Relaxed surfaces of NaSbF6 (Ia-3)

Miller indices refer to the conventional cell with roughly a = 9.5 Å. A slab's termination, or an adsorbate's site, needn't be the most stable one. Unless it was free, the lattice is the bulk crystal's, which may come from another functional.

A (110) slab (48 F, 8 Na and 8 Sb atoms), relaxed in r2SCAN:
64
Lattice="8.2663 0 0 -2.7554 7.7935 0 0 0 28.5113" pbc="T T F"
F 0.126 6.042 7.208
F 5.716 2.969 7.678
F 5.215 0.322 8.031
F 6.176 5.641 8.699
F 0.048 3.871 8.782
F 7.384 1.294 9.049
Sb -0.216 5.739 9.013
Sb 5.542 1.819 9.133
F 3.698 2.272 9.273
F -0.408 7.611 9.323
Na 1.34 1.938 9.397
F 1.64 5.858 9.449
Na 3.917 6.332 9.367
F 5.981 3.168 10.389
F 5.351 0.597 10.604
F -0.548 5.436 10.865
F 5.399 7.256 10.851
F 1.692 3.375 11.146
F 3.866 4.93 11.28
F -0.393 1.817 12.046
F 1.916 0.5 12.2
F 3.911 2.482 12.36
Na -1.343 3.971 12.474
Sb 2.8 4.005 12.546
Sb 0.113 0.084 12.619
Na 4.223 0.106 12.608
F 1.693 5.536 12.712
F 3.814 7.459 12.995
F -2.137 6.139 13.173
F 1.717 3.09 13.799
F 3.919 4.635 13.939
F 6.066 2.493 14.118
F 0.328 0.705 14.394
F 0.308 7.188 14.572
F -0.415 4.597 14.713
F 3.745 1.98 15.338
F 5.761 0.237 15.516
F 1.9 5.39 15.8
Sb 5.552 2.083 15.892
Na 4.203 5.965 15.903
Na 1.436 2.006 16.037
Sb 0.087 5.923 15.965
F -1.72 6.463 16.152
F 5.344 3.921 16.311
F 7.355 2.183 16.465
F 0.604 7.236 17.232
F -0.137 4.669 17.366
F 2.552 3.244 17.646
F 5.042 1.663 17.661
F 4.29 7.192 17.907
F 0.993 0.85 18.122
Na 6.892 3.858 19.114
F 2.22 5.447 19.062
Na 1.909 7.753 19.144
F 4.556 4.101 19.188
F -1.846 6.192 19.238
Sb 5.379 7.78 19.378
F 7.025 1.548 19.463
Sb 2.728 3.657 19.498
F 0.879 3.284 19.729
F 3.259 1.858 19.812
F 4.076 6.972 20.48
F 0.894 0.534 20.833
F 2.899 4.082 21.304

A (211) slab (72 F, 12 Na and 12 Sb atoms), relaxed in r2SCAN with the first 51 atoms held:
96
Lattice="8.2663 0 0 0 13.4988 0 0 0 29.7019" pbc="T T F"
F 2.257 1.237 11.808
F 6.613 1.96 11.817
F 5.721 8.34 11.808
F 2.546 12.085 11.91
F 6.613 4.612 12.123
F 4.566 0.177 12.624
F 4.409 3.198 12.735
F 2.257 4.966 12.754
F 5.012 10.671 12.949
F 0.945 7.296 13.042
Sb 2.755 0 13.153
Na 6.889 0 13.153
Sb 2.755 6.749 13.153
Na 6.889 6.749 13.153
F 4.566 6.203 13.264
F 0.499 2.828 13.357
F 3.254 8.533 13.552
F 1.102 10.301 13.571
F 0.945 13.322 13.682
F 7.164 8.887 14.183
F 2.965 1.414 14.396
F 8.057 5.158 14.498
F 7.164 11.538 14.489
F 3.254 12.262 14.498
F 6.456 3.005 14.684
F 2.546 6.38 14.999
Sb 0 3.375 15.101
Na 4.133 3.375 15.101
Sb 0 10.124 15.101
Na 4.133 10.124 15.101
F 5.721 0.369 15.204
F 1.811 3.744 15.519
F 0.21 1.591 15.705
F 5.012 7.987 15.705
F 1.102 8.71 15.713
F 5.301 5.335 15.807
F 1.102 11.361 16.02
F 7.321 6.926 16.521
F 7.164 9.947 16.632
F 5.012 11.715 16.651
F 7.767 3.921 16.845
F 3.7 0.546 16.939
Na 1.378 0 17.05
Sb 5.511 0 17.05
Na 1.378 6.749 17.05
Sb 5.511 6.749 17.05
F 7.321 12.952 17.161
F 3.254 9.578 17.254
F 6.01 1.784 17.449
F 3.857 3.552 17.467
F 3.7 6.572 17.579
F 0.681 0.227 7.395
F 6.836 0.213 8.974
F 0.394 11.617 9.135
Sb 0.448 0.015 9.233
Na 4.594 0.083 9.388
F 5.892 9.59 9.445
F 2.347 13.334 9.413
F 0.667 1.871 9.581
F 6.624 3.576 9.699
F 4.445 2.093 10.263
F 4.322 4.704 10.586
F 5.282 11.906 10.612
F 3.601 9.821 10.825
F 0.084 13.256 11.085
Sb 5.508 3.382 11.191
Sb 5.442 10.097 11.185
Na 1.275 10.403 11.173
Na 1.456 3.271 11.328
F 2.89 7.111 11.321
F 7.28 10.463 11.57
F 1.583 2.175 17.92
F 1.636 4.866 18.224
F 5.792 8.154 18.293
F 6.067 5.503 18.369
F 2.602 11.948 18.389
F 0.949 9.851 18.659
Na 7.217 3.246 18.927
Sb 2.641 3.403 18.931
Na 6.863 10.219 18.86
F 5.246 13.123 18.878
Sb 2.801 10.149 19.015
F 4.646 10.479 19.353
F 3.57 1.898 19.642
F 2.902 8.395 19.649
F 7.438 1.161 19.786
F 3.696 4.528 19.979
F 7.652 12.016 19.993
F 1.26 3.286 20.221
Na 3.642 13.25 20.581
F 2.47 10.878 20.724
F 1.352 0.098 20.84
Sb 7.751 13.46 21.247
F 5.861 13.322 21.5
F 7.837 1.432 22.394
F 8.083 12.232 22.611

A (321) slab (120 F, 20 Na and 20 Sb atoms), relaxed in r2SCAN with the first 109 atoms held:
160
Lattice="8.2663 0 0 -2.7554 20.6197 0 0 0 32.0818" pbc="T T F"
Na 1.378 0.736 11.704
Sb 5.511 0.736 11.704
F 1.811 10.489 11.71
Sb 0 11.046 11.704
Na 4.133 11.046 11.704
F 6.456 11.604 11.699
F -0.499 19.143 11.893
F 3.857 19.852 12.038
F 2.257 14.935 12.245
F 0.499 12.722 12.433
F 2.965 4.394 12.512
F 3.7 7.08 12.5
F 1.811 17.948 12.494
F 5.301 9.23 12.724
F 6.613 1.778 12.84
F -1.653 14.455 12.786
Na 1.378 7.364 12.98
Sb 5.511 7.364 12.98
Sb 0 17.674 12.98
Na 4.133 17.674 12.98
F 4.409 12.951 13.119
F 4.409 0.273 13.174
F 5.721 5.499 13.235
F -0.21 10.335 13.447
F 2.257 2.006 13.527
F -0.945 7.648 13.46
F -1.811 17.4 13.466
F -2.257 20.413 13.715
F 4.409 15.496 13.922
F 2.546 9.156 14.043
F 0.499 16.205 14.067
F 0.945 4.24 14.25
F 4.566 3.124 14.261
Sb 2.755 3.682 14.255
Na 6.889 3.682 14.255
Na 1.378 13.992 14.255
Sb 5.511 13.992 14.255
F 2.257 11.779 14.444
F 0.21 18.828 14.468
F -1.653 12.488 14.589
F 5.012 7.571 14.796
F 3.254 5.358 14.984
F 4.566 10.584 15.045
F 2.965 17.649 15.063
F 3.7 20.336 15.051
F -0.21 1.865 15.275
F 1.102 7.091 15.337
F -1.653 15.033 15.391
Sb 0 0 15.531
Na 4.133 0 15.531
Na -1.378 10.31 15.531
Sb 2.755 10.31 15.531
F 7.164 5.587 15.67
F 4.409 13.529 15.725
F 5.721 18.754 15.786
F 1.811 0.284 16.011
F 2.546 2.97 15.998
F 0.945 10.036 16.017
F 2.257 15.262 16.078
F 0.499 13.049 16.266
F 7.164 8.132 16.473
F 5.301 1.792 16.594
F 3.254 8.841 16.618
Sb 0 6.628 16.806
Na 4.133 6.628 16.806
F 4.566 16.38 16.812
Na -1.378 16.938 16.806
Sb 2.755 16.938 16.806
F 0.945 17.495 16.801
F 5.012 4.415 16.995
F 2.965 11.464 17.019
F 1.102 5.123 17.14
F 7.767 0.207 17.347
F 3.254 18.614 17.535
F 7.321 3.22 17.596
F 5.721 10.285 17.614
F 6.456 12.972 17.602
F -0.21 15.121 17.827
F 1.102 7.669 17.942
F 1.102 20.347 17.888
Na 1.378 2.946 18.082
Sb 5.511 2.946 18.082
Sb 0 13.256 18.082
Na 4.133 13.256 18.082
F -1.102 18.842 18.221
F 7.164 6.165 18.276
F 0.21 11.39 18.337
F 2.546 16.226 18.55
F 3.7 2.672 18.568
F 5.012 7.897 18.629
F 1.811 13.539 18.562
F 3.254 5.684 18.817
F 1.653 0.768 19.024
F 5.301 15.047 19.145
F 6.01 1.477 19.169
F -0.945 9.016 19.363
Na 1.378 9.573 19.357
Sb 5.511 9.573 19.357
F 3.7 10.131 19.352
Sb 0 19.883 19.357
Na 4.133 19.883 19.357
F 5.012 17.67 19.546
F 5.721 4.1 19.57
F 1.102 18.379 19.691
F -0.499 13.463 19.898
F 6.01 11.25 20.086
F -0.945 16.475 20.147
F 0.945 5.608 20.153
F 2.546 7.757 20.378
F -2.113 18.946 7.371
F 3.116 14.401 8.611
F 5.874 16.557 8.698
F 4.055 18.654 8.943
Sb -2.333 18.402 9.141
F -0.433 18.194 9.275
Na 1.817 18.411 9.37
F -2.106 20.167 9.815
F 0.162 11.738 9.97
F 0.834 14.468 10.018
F 2.568 16.51 10.149
F 6.646 1.222 10.289
Sb 2.681 14.627 10.413
Na -1.47 14.978 10.474
F 1.705 20.27 10.535
F 2.913 12.772 10.719
F 4.527 14.873 10.842
F 5.583 17.81 10.917
F -0.443 9.342 11.04
F 6.01 7.151 11.191
F 4.323 2.146 11.346
F -0.191 16.524 11.493
Na 1.355 16.151 20.45
F 3.889 0.24 20.49
Na 6.821 6.007 20.504
Sb 2.768 5.875 20.645
F 3.75 12.858 20.56
F 1.454 11.505 20.713
Sb 5.503 16.186 20.661
F -1.158 19.448 20.773
F 2.902 4.034 20.93
F 4.6 6.17 21.085
F 5.221 8.863 21.08
F 3.666 15.949 21.08
F 1.577 14.122 21.47
F 6.024 14.67 21.68
Na -1.099 12.402 21.822
F -0.661 7.54 21.947
Sb 2.504 12.521 21.948
F 5.699 17.303 22.141
F -0.899 10.168 22.317
F 3.391 10.896 22.403
F 2.372 6.242 22.451
Na 3.588 8.62 22.779
F 1.287 8.904 23.128
F 1.075 12.226 23.155
F 3.548 13.424 23.201
Sb -0.581 8.685 23.484
F 5.794 8.481 23.688
F -0.255 7.188 24.55
F -0.507 9.866 24.927
